Relaxed structures: Mg3MnN3

One point defect at a time was put into Mg3MnN3: N vacancy; Mg interstitial; H interstitial. The perfect cell has 42 atoms. Its lattice was held, and the atoms relaxed.

Mg3MnN3 (P-3), spin-polarized, relaxed in PBEsol (our DFT code):
{"group": "P-3", "cell": {"a": 6.717, "c": 4.331}, "sites": [["Mg", "6g", 0.121, 0.7705, 0.75], ["Mn", "2d", "1/3", "2/3", 0.2498], ["N", "6g", 0.1298, 0.7578, 0.25]]}

Mg3MnN3 (P-3), spin-polarized, relaxed in r2SCAN (VASP):
{"group": "P-3", "cell": {"a": 6.857, "c": 4.29}, "sites": [["Mg", "6g", 0.1597, 0.3428, 0.25], ["Mn", "2d", "1/3", "2/3", 0.7502], ["N", "6g", 0.1722, 0.369, 0.75]]}

A neutral N vacancy in Mg3MnN3 (P-3), 42-atom cell, spin-polarized, relaxed in PBEsol (our DFT code):
41
Lattice="6.717 0 4.3312 -3.3585 5.8171 4.3312 -3.3585 -5.8171 4.3312" pbc="T T T"
Mg 0.344 -2.019 3.247
N -1.691 -1.399 3.237
Mg -1.921 0.718 3.243
Mg 1.593 1.285 3.233
N -0.328 2.16 3.238
N 2.05 -0.786 3.257
N -1.666 -4.488 5.363
Mn -0.01 -3.878 5.413
Mg -3.704 -3.758 5.405
N 0.32 -2.156 5.42
Mg -1.63 -1.306 5.411
Mg 5.129 -1.293 5.409
Mg 1.92 -0.728 5.415
N -2.031 0.8 5.4
N 4.667 0.792 5.427
N 1.686 1.384 5.41
Mn -3.361 1.933 5.426
Mn 3.344 1.944 5.404
Mg -0.332 2.075 5.419
N -2.998 3.653 5.382
Mg -1.355 5.042 5.415
Mn 3.347 -1.925 7.548
Mg 1.427 -5.091 7.585
N 2.98 -3.635 7.575
Mn -3.345 -1.975 7.574
Mg 0.326 -2.024 7.586
N -1.727 -1.385 7.584
N 2.033 -0.769 7.572
Mg -1.925 0.74 7.58
Mg 1.591 1.296 7.591
Mg -5.133 1.432 7.583
N -0.338 2.151 7.595
Mg 3.697 3.769 7.575
Mn 0.008 3.871 7.613
N 1.666 4.437 7.587
Mg 1.99 -0.778 9.743
N -2.051 0.79 9.746
Mg -0.333 2.027 9.75
N 0.344 -2.152 9.769
Mg -1.622 -1.311 9.753
N 1.702 1.323 9.801

A neutral N vacancy in Mg3MnN3 (P-3), 42-atom cell, spin-polarized, relaxed in r2SCAN (VASP):
41
Lattice="6.8571 0 4.2903 -3.4285 5.9384 4.2903 -3.4285 -5.9384 4.2903" pbc="T T T"
Mg 0.09 -2.027 3.219
N -1.846 -1.198 3.216
N 1.938 -1.025 3.24
Mg -1.822 0.919 3.21
Mg 1.687 1.081 3.21
N -0.125 2.087 3.203
N -1.574 -4.824 5.309
N 4.874 0.988 5.349
Mg -0.102 2.025 5.338
N -3.312 3.761 5.312
Mn -0.007 -3.964 5.357
Mg -3.543 -3.948 5.381
N 0.082 -2.201 5.364
Mg -1.717 -1.085 5.387
Mg 5.136 -1.099 5.355
Mg 1.8 -0.94 5.363
N -1.977 1.028 5.362
N 1.845 1.184 5.36
Mn -3.441 1.979 5.365
Mn 3.42 1.977 5.362
Mg -1.586 4.964 5.42
Mg 1.605 -5 7.508
N 3.308 -3.74 7.523
Mn -3.386 -2.018 7.506
Mg 0.076 -2.012 7.512
Mn 3.425 -1.98 7.511
N -1.787 -1.107 7.52
N 1.944 -1.009 7.486
Mg -1.801 0.95 7.516
Mg 1.702 1.081 7.508
Mg -5.158 1.193 7.515
N -0.084 2.187 7.511
Mg 3.45 3.857 7.501
Mn -0.002 3.951 7.513
N 1.565 4.763 7.494
Mg -1.697 -1.066 9.636
Mg 1.841 -0.969 9.596
N 0.137 -2.18 9.7
N -1.945 1.042 9.669
N 1.843 1.128 9.711
Mg -0.096 2.031 9.661

A neutral Mg interstitial in Mg3MnN3 (P-3), 42-atom cell, spin-polarized, relaxed in PBEsol (our DFT code):
{"group": "R-3", "cell": {"a": 11.634, "c": 12.993}, "sites": [["Mg", "3b", 0, 0, 0.5], ["Mg", "18f", 0.043, 0.8548, 0.2513], ["Mg", "18f", 0.0546, 0.8267, 0.5894], ["Mg", "18f", 0.0583, 0.8532, 0.9175], ["Mn", "18f", 0.0013, 0.3238, 0.5815], ["N", "18f", 0.0392, 0.8472, 0.4185], ["N", "18f", 0.0496, 0.8304, 0.7541], ["N", "18f", 0.061, 0.8389, 0.0837]]}

A neutral Mg interstitial in Mg3MnN3 (P-3), 42-atom cell, spin-polarized, relaxed in r2SCAN (VASP):
{"group": "R-3", "cell": {"a": 11.877, "c": 12.871}, "sites": [["Mg", "3b", 0, 0, 0.5], ["Mg", "18f", 0.0341, 0.8514, 0.2506], ["Mg", "18f", 0.0428, 0.8271, 0.5899], ["Mg", "18f", 0.0447, 0.8498, 0.9177], ["Mn", "18f", 0.002, 0.325, 0.5814], ["N", "18f", 0.0299, 0.8431, 0.4182], ["N", "18f", 0.0376, 0.8262, 0.7541], ["N", "18f", 0.0462, 0.8346, 0.0837]]}

A neutral H interstitial in Mg3MnN3 (P-3), 42-atom cell, spin-polarized, relaxed in PBEsol (our DFT code):
{"group": "R3", "cell": {"a": 11.634, "c": 12.993}, "sites": [["H", "3a", 0, 0, 0.6059], ["Mg", "9b", 0.0347, 0.1778, 0.5834], ["Mg", "9b", 0.0353, 0.1751, 0.2504], ["Mg", "9b", 0.0355, 0.1764, 0.9172], ["Mg", "9b", 0.1756, 0.8082, 0.4171], ["Mg", "9b", 0.1758, 0.8071, 0.0836], ["Mg", "9b", 0.1759, 0.8072, 0.7507], ["Mn", "3a", 0, 0, 0.0806], ["Mn", "3a", 0, 0, 0.4109], ["Mn", "3a", 0, 0, 0.7501], ["Mn", "9b", 0.0006, 0.6667, 0.2503], ["N", "9b", 0.0357, 0.1667, 0.7519], ["N", "9b", 0.036, 0.1659, 0.417], ["N", "9b", 0.0367, 0.1658, 0.0838], ["N", "9b", 0.1651, 0.7949, 0.9171], ["N", "9b", 0.1657, 0.7961, 0.5841], ["N", "9b", 0.166, 0.7964, 0.2504]]}

A neutral H interstitial in Mg3MnN3 (P-3), 42-atom cell, spin-polarized, relaxed in r2SCAN (VASP):
{"group": "R3", "cell": {"a": 11.877, "c": 12.871}, "sites": [["H", "3a", 0, 0, 0.9302], ["Mg", "9b", 0.0043, 0.5069, 0.0787], ["Mg", "9b", 0.0049, 0.5073, 0.7461], ["Mg", "9b", 0.0058, 0.5074, 0.4124], ["Mg", "9b", 0.1638, 0.0048, 0.5788], ["Mg", "9b", 0.1649, 0.0053, 0.912], ["Mg", "9b", 0.1658, 0.005, 0.2462], ["Mn", "3a", 0, 0, 0.0797], ["Mn", "3a", 0, 0, 0.4081], ["Mn", "3a", 0, 0, 0.7369], ["Mn", "9b", 0.001, 0.6668, 0.5787], ["N", "9b", 0.0044, 0.5196, 0.2455], ["N", "9b", 0.0048, 0.5212, 0.9122], ["N", "9b", 0.0065, 0.5206, 0.5796], ["N", "9b", 0.1514, 0.0049, 0.4124], ["N", "9b", 0.1518, 0.0052, 0.7451], ["N", "9b", 0.1528, 0.0055, 0.0812]]}
